Relaxed structures from a DFT study of SiHN(CH3)2 adsorbed on Si-terminated Mo3Si(110)

They can include metastable forms and reference structures, such as a clean host or a free molecule. Learned potentials proposed many of the starting structures, and made any amorphous part.

A slab (C2H7Mo48NSi25), relaxed in rev-vdW-DF2 with the first 32 atoms held:
83
Lattice="11.9807 0 0 -3.9936 11.2955 0 0 0 25" pbc="T T F"
Si 5.99 0 6
Si 9.984 1.412 6
Si 1.997 2.824 6
Si 5.99 4.236 6
Si -1.997 5.648 6
Si 1.997 7.06 6
Si 5.99 8.472 6
Si -1.997 9.884 6
Mo 0.499 0.706 6.865
Mo 3.494 0.706 6.865
Mo -0.499 3.53 6.865
Mo 8.486 3.53 6.865
Mo 4.493 6.354 6.865
Mo 7.488 6.354 6.865
Mo 0.499 9.178 6.865
Mo 3.494 9.178 6.865
Mo 7.987 0.706 7.729
Mo 5.99 2.118 7.729
Mo 3.994 3.53 7.729
Mo 1.997 4.942 7.729
Mo 0 6.354 7.729
Mo -1.997 7.766 7.729
Mo 7.987 9.178 7.729
Mo 5.99 10.589 7.729
Mo 1.498 2.118 8.594
Mo 10.483 2.118 8.594
Mo 6.489 4.942 8.594
Mo 9.485 4.942 8.594
Mo 2.496 7.766 8.594
Mo 5.491 7.766 8.594
Mo -1.498 10.589 8.594
Mo 1.498 10.589 8.594
Si 0 0.014 9.44
Si 3.994 1.4 9.437
Si 7.991 2.829 9.434
Si -0.007 4.228 9.429
Si 4.011 5.658 9.442
Si 7.972 7.052 9.438
Si 0.007 8.481 9.427
Si 3.985 9.882 9.431
Mo 9.406 0.648 10.333
Mo 6.56 0.781 10.325
Mo 5.463 3.432 10.326
Mo 2.564 3.617 10.314
Mo 1.44 6.266 10.317
Mo -1.438 6.442 10.318
Mo -2.564 9.091 10.317
Mo 6.521 9.278 10.323
Mo 0.022 2.139 11.141
Mo 9.988 3.544 11.149
Mo 1.994 9.169 11.149
Mo -0.015 10.571 11.142
Mo 1.998 0.705 11.153
Mo 7.995 4.955 11.165
Mo 5.995 6.359 11.165
Mo 3.994 7.761 11.168
Mo 4.431 2.026 12.087
Mo 0.458 4.88 12.106
Mo 3.548 4.995 12.114
Mo 8.43 7.708 12.113
Mo -0.453 7.831 12.103
Mo 7.555 10.663 12.091
Mo 7.59 2.247 12.239
Mo 4.375 10.468 12.186
Si 5.973 0.052 12.679
Si 10.032 1.37 12.677
Si 2.05 2.888 12.687
Si 5.939 4.173 12.703
Si -1.949 5.717 12.688
Si 1.954 6.992 12.687
Si 6.032 8.542 12.712
Si -2.043 9.817 12.689
H 7.463 2.173 14.049
Si 8.148 0.603 14.137
N 8.25 0.65 15.84
H 4.465 9.851 15.917
H 8.086 2.745 16.026
C 8.267 1.86 16.649
C 4.492 10.719 16.591
H 5.479 10.742 17.086
H 9.244 1.982 17.151
H 7.484 1.816 17.427
H 3.718 10.586 17.367

A slab (C2H7Mo48NSi25), relaxed in rev-vdW-DF2 with the first 32 atoms held:
83
Lattice="11.9807 0 0 -3.9936 11.2955 0 0 0 25" pbc="T T F"
Si 5.99 0 6
Si 9.984 1.412 6
Si 1.997 2.824 6
Si 5.99 4.236 6
Si -1.997 5.648 6
Si 1.997 7.06 6
Si 5.99 8.472 6
Si -1.997 9.884 6
Mo 0.499 0.706 6.865
Mo 3.494 0.706 6.865
Mo -0.499 3.53 6.865
Mo 8.486 3.53 6.865
Mo 4.493 6.354 6.865
Mo 7.488 6.354 6.865
Mo 0.499 9.178 6.865
Mo 3.494 9.178 6.865
Mo 7.987 0.706 7.729
Mo 5.99 2.118 7.729
Mo 3.994 3.53 7.729
Mo 1.997 4.942 7.729
Mo 0 6.354 7.729
Mo -1.997 7.766 7.729
Mo 7.987 9.178 7.729
Mo 5.99 10.589 7.729
Mo 1.498 2.118 8.594
Mo 10.483 2.118 8.594
Mo 6.489 4.942 8.594
Mo 9.485 4.942 8.594
Mo 2.496 7.766 8.594
Mo 5.491 7.766 8.594
Mo -1.498 10.589 8.594
Mo 1.498 10.589 8.594
Si 0.007 0.017 9.437
Si 3.989 1.4 9.438
Si 7.996 2.833 9.428
Si -0.005 4.226 9.432
Si 4.006 5.661 9.442
Si 7.975 7.047 9.439
Si 0.008 8.482 9.428
Si 3.989 9.881 9.437
Mo 9.419 0.631 10.341
Mo 6.547 0.777 10.319
Mo 5.438 3.443 10.32
Mo 2.559 3.612 10.318
Mo 1.442 6.266 10.321
Mo -1.435 6.438 10.316
Mo -2.557 9.089 10.315
Mo 6.533 9.264 10.313
Mo 1.996 9.168 11.143
Mo -0.007 10.579 11.149
Mo 2.003 0.704 11.157
Mo 0.016 2.131 11.158
Mo 9.991 3.538 11.151
Mo 7.986 4.947 11.163
Mo 5.992 6.358 11.164
Mo 3.995 7.766 11.174
Mo 4.447 2.047 12.104
Mo 7.581 2.239 12.111
Mo 0.459 4.884 12.111
Mo 3.547 4.999 12.115
Mo 8.431 7.703 12.107
Mo -0.449 7.829 12.106
Mo 7.552 10.653 12.066
Mo 4.415 10.523 12.175
Si 5.991 0.039 12.684
Si 10.052 1.433 12.733
Si 2.053 2.891 12.693
Si 5.952 4.173 12.707
Si -1.949 5.725 12.684
Si 1.956 6.999 12.69
Si 6.032 8.552 12.703
Si -2.038 9.816 12.681
Si 8.058 0.819 14.153
N 9.857 1.428 14.638
H 9.203 3.439 14.728
H 6.711 10.801 14.907
C 9.872 2.763 15.277
H -1.086 3.176 15.264
C 10.737 0.499 15.379
H -0.207 0.873 15.374
H 7.433 0.726 15.516
H 9.527 2.676 16.32
H 10.389 0.408 16.421

A slab (C2H7Mo48NSi25), relaxed in rev-vdW-DF2 with the first 32 atoms held:
83
Lattice="11.9807 0 0 -3.9936 11.2955 0 0 0 25" pbc="T T F"
Si 5.99 0 6
Si 9.984 1.412 6
Si 1.997 2.824 6
Si 5.99 4.236 6
Si -1.997 5.648 6
Si 1.997 7.06 6
Si 5.99 8.472 6
Si -1.997 9.884 6
Mo 0.499 0.706 6.865
Mo 3.494 0.706 6.865
Mo -0.499 3.53 6.865
Mo 8.486 3.53 6.865
Mo 4.493 6.354 6.865
Mo 7.488 6.354 6.865
Mo 0.499 9.178 6.865
Mo 3.494 9.178 6.865
Mo 7.987 0.706 7.729
Mo 5.99 2.118 7.729
Mo 3.994 3.53 7.729
Mo 1.997 4.942 7.729
Mo 0 6.354 7.729
Mo -1.997 7.766 7.729
Mo 7.987 9.178 7.729
Mo 5.99 10.589 7.729
Mo 1.498 2.118 8.594
Mo 10.483 2.118 8.594
Mo 6.489 4.942 8.594
Mo 9.485 4.942 8.594
Mo 2.496 7.766 8.594
Mo 5.491 7.766 8.594
Mo -1.498 10.589 8.594
Mo 1.498 10.589 8.594
Si 0.003 0.009 9.445
Si 3.994 1.399 9.424
Si 8.005 2.827 9.439
Si -0.012 4.219 9.434
Si 3.993 5.646 9.439
Si 7.979 7.052 9.437
Si -0.005 8.49 9.438
Si 3.986 9.87 9.434
Mo 9.462 0.597 10.326
Mo 6.55 0.788 10.313
Mo 5.446 3.442 10.311
Mo 1.427 6.281 10.31
Mo -1.44 6.441 10.313
Mo -2.6 9.133 10.334
Mo 6.54 9.257 10.292
Mo 2.542 3.596 10.362
Mo 2.022 0.706 11.1
Mo -0.015 2.113 11.145
Mo 9.977 3.533 11.16
Mo 7.982 4.939 11.161
Mo 5.981 6.344 11.16
Mo 3.987 7.754 11.158
Mo 1.996 9.17 11.161
Mo 0.015 10.585 11.157
Mo 4.465 2.065 12.082
Mo 7.525 2.18 12.111
Mo 0.45 4.893 12.084
Mo 3.562 5.037 12.08
Mo 8.412 7.679 12.078
Mo -0.453 7.823 12.113
Mo 4.433 10.502 12.073
Mo 7.575 10.741 12.327
Si 6.034 0.066 12.688
Si 9.888 1.36 12.703
Si 5.945 4.169 12.697
Si -1.954 5.713 12.686
Si 1.946 6.992 12.695
Si 6.045 8.557 12.665
Si -2.017 9.788 12.694
Si 2.038 2.908 12.77
Si 1.035 0.904 13.627
H 7.356 10.621 14.025
N 1.474 0.796 15.29
H 2.491 2.65 15.378
H -3.465 10.222 15.584
C 2.281 1.776 16.007
C -2.866 10.954 16.137
H 3.244 1.333 16.319
H -1.948 10.456 16.499
H 1.752 2.117 16.914
H -3.444 11.29 17.016

A slab (C2H7Mo48NSi25), relaxed in rev-vdW-DF2 with the first 32 atoms held:
83
Lattice="11.9807 0 0 -3.9936 11.2955 0 0 0 25" pbc="T T F"
Si 5.99 0 6
Si 9.984 1.412 6
Si 1.997 2.824 6
Si 5.99 4.236 6
Si -1.997 5.648 6
Si 1.997 7.06 6
Si 5.99 8.472 6
Si -1.997 9.884 6
Mo 0.499 0.706 6.865
Mo 3.494 0.706 6.865
Mo -0.499 3.53 6.865
Mo 8.486 3.53 6.865
Mo 4.493 6.354 6.865
Mo 7.488 6.354 6.865
Mo 0.499 9.178 6.865
Mo 3.494 9.178 6.865
Mo 7.987 0.706 7.729
Mo 5.99 2.118 7.729
Mo 3.994 3.53 7.729
Mo 1.997 4.942 7.729
Mo 0 6.354 7.729
Mo -1.997 7.766 7.729
Mo 7.987 9.178 7.729
Mo 5.99 10.589 7.729
Mo 1.498 2.118 8.594
Mo 10.483 2.118 8.594
Mo 6.489 4.942 8.594
Mo 9.485 4.942 8.594
Mo 2.496 7.766 8.594
Mo 5.491 7.766 8.594
Mo -1.498 10.589 8.594
Mo 1.498 10.589 8.594
Si 0 0.012 9.437
Si 3.995 1.397 9.436
Si 7.992 2.821 9.431
Si -0.006 4.227 9.425
Si 4.006 5.659 9.44
Si 7.97 7.048 9.441
Si 0.009 8.476 9.428
Si 3.985 9.879 9.441
Mo 9.408 0.617 10.326
Mo 5.455 3.439 10.318
Mo 2.563 3.618 10.317
Mo 1.441 6.271 10.318
Mo -1.439 6.439 10.316
Mo -2.56 9.089 10.312
Mo 6.519 9.275 10.325
Mo 6.57 0.772 10.362
Mo 0.009 2.132 11.139
Mo 9.984 3.539 11.146
Mo -0.032 10.566 11.13
Mo 1.991 0.708 11.15
Mo 7.984 4.94 11.166
Mo 5.986 6.347 11.162
Mo 3.993 7.769 11.173
Mo 1.997 9.166 11.153
Mo 4.415 2.059 12.068
Mo 0.449 4.874 12.098
Mo 3.545 5.002 12.115
Mo 8.444 7.706 12.109
Mo -0.457 7.827 12.103
Mo 7.543 10.676 12.087
Mo 7.613 2.229 12.204
Mo 4.426 10.478 12.255
Si 9.984 1.369 12.647
Si 5.885 0.005 12.678
Si 2.033 2.893 12.687
Si 5.944 4.163 12.707
Si -1.953 5.712 12.687
Si 1.949 6.988 12.689
Si 6.056 8.523 12.69
Si -2.051 9.818 12.684
Si 7.274 0.955 14.31
H 2.639 9.391 14.618
N 4.299 10.732 14.589
H 10.074 0.512 15.061
H 4.177 8.706 15.209
C 3.545 9.609 15.198
H 6.151 10.06 15.391
C 5.5 10.949 15.424
H 6.623 1.207 15.648
H 3.258 9.858 16.235
H 5.199 11.139 16.471

A slab (C2H7Mo48NSi25), relaxed in rev-vdW-DF2 with the first 32 atoms held:
83
Lattice="11.9807 0 0 -3.9936 11.2955 0 0 0 25" pbc="T T F"
Si 5.99 0 6
Si 9.984 1.412 6
Si 1.997 2.824 6
Si 5.99 4.236 6
Si -1.997 5.648 6
Si 1.997 7.06 6
Si 5.99 8.472 6
Si -1.997 9.884 6
Mo 0.499 0.706 6.865
Mo 3.494 0.706 6.865
Mo -0.499 3.53 6.865
Mo 8.486 3.53 6.865
Mo 4.493 6.354 6.865
Mo 7.488 6.354 6.865
Mo 0.499 9.178 6.865
Mo 3.494 9.178 6.865
Mo 7.987 0.706 7.729
Mo 5.99 2.118 7.729
Mo 3.994 3.53 7.729
Mo 1.997 4.942 7.729
Mo 0 6.354 7.729
Mo -1.997 7.766 7.729
Mo 7.987 9.178 7.729
Mo 5.99 10.589 7.729
Mo 1.498 2.118 8.594
Mo 10.483 2.118 8.594
Mo 6.489 4.942 8.594
Mo 9.485 4.942 8.594
Mo 2.496 7.766 8.594
Mo 5.491 7.766 8.594
Mo -1.498 10.589 8.594
Mo 1.498 10.589 8.594
Si 0.013 0.016 9.443
Si 8.003 2.837 9.44
Si -0.011 4.223 9.439
Si 3.994 5.662 9.443
Si 7.979 7.05 9.432
Si 0.009 8.478 9.432
Si 3.979 9.868 9.436
Si 3.974 1.392 9.458
Mo 9.426 0.618 10.309
Mo 6.542 0.793 10.315
Mo 5.447 3.476 10.268
Mo 2.557 3.595 10.334
Mo 1.437 6.268 10.313
Mo -1.439 6.437 10.319
Mo -2.558 9.096 10.334
Mo 6.535 9.263 10.315
Mo 0.013 10.557 11.135
Mo 1.984 0.692 11.207
Mo -0.004 2.118 11.16
Mo 9.986 3.536 11.164
Mo 7.989 4.948 11.162
Mo 5.996 6.359 11.163
Mo 3.994 7.76 11.163
Mo 2.001 9.162 11.164
Mo 4.46 2.017 12.078
Mo 7.527 2.191 12.084
Mo 0.456 4.876 12.106
Mo 3.525 4.983 12.095
Mo 8.421 7.681 12.098
Mo -0.454 7.819 12.109
Mo 4.442 10.525 12.11
Mo 7.49 10.636 12.101
Si 6.039 0.063 12.694
Si 9.915 1.351 12.671
Si 5.931 4.167 12.665
Si -1.949 5.71 12.695
Si 1.953 6.982 12.689
Si 6.024 8.532 12.697
Si -2.061 9.795 12.724
Si 2 2.902 12.807
Si 3.126 0.658 13.655
H 0.171 0.971 14.371
N 2.025 1.974 14.541
H -0.601 11.046 14.827
C 0.738 1.543 15.117
H 3.755 3.045 15.15
H 0.139 2.421 15.414
C 2.796 2.714 15.571
H 2.223 3.596 15.899
H 0.921 0.909 16
H 2.983 2.058 16.436
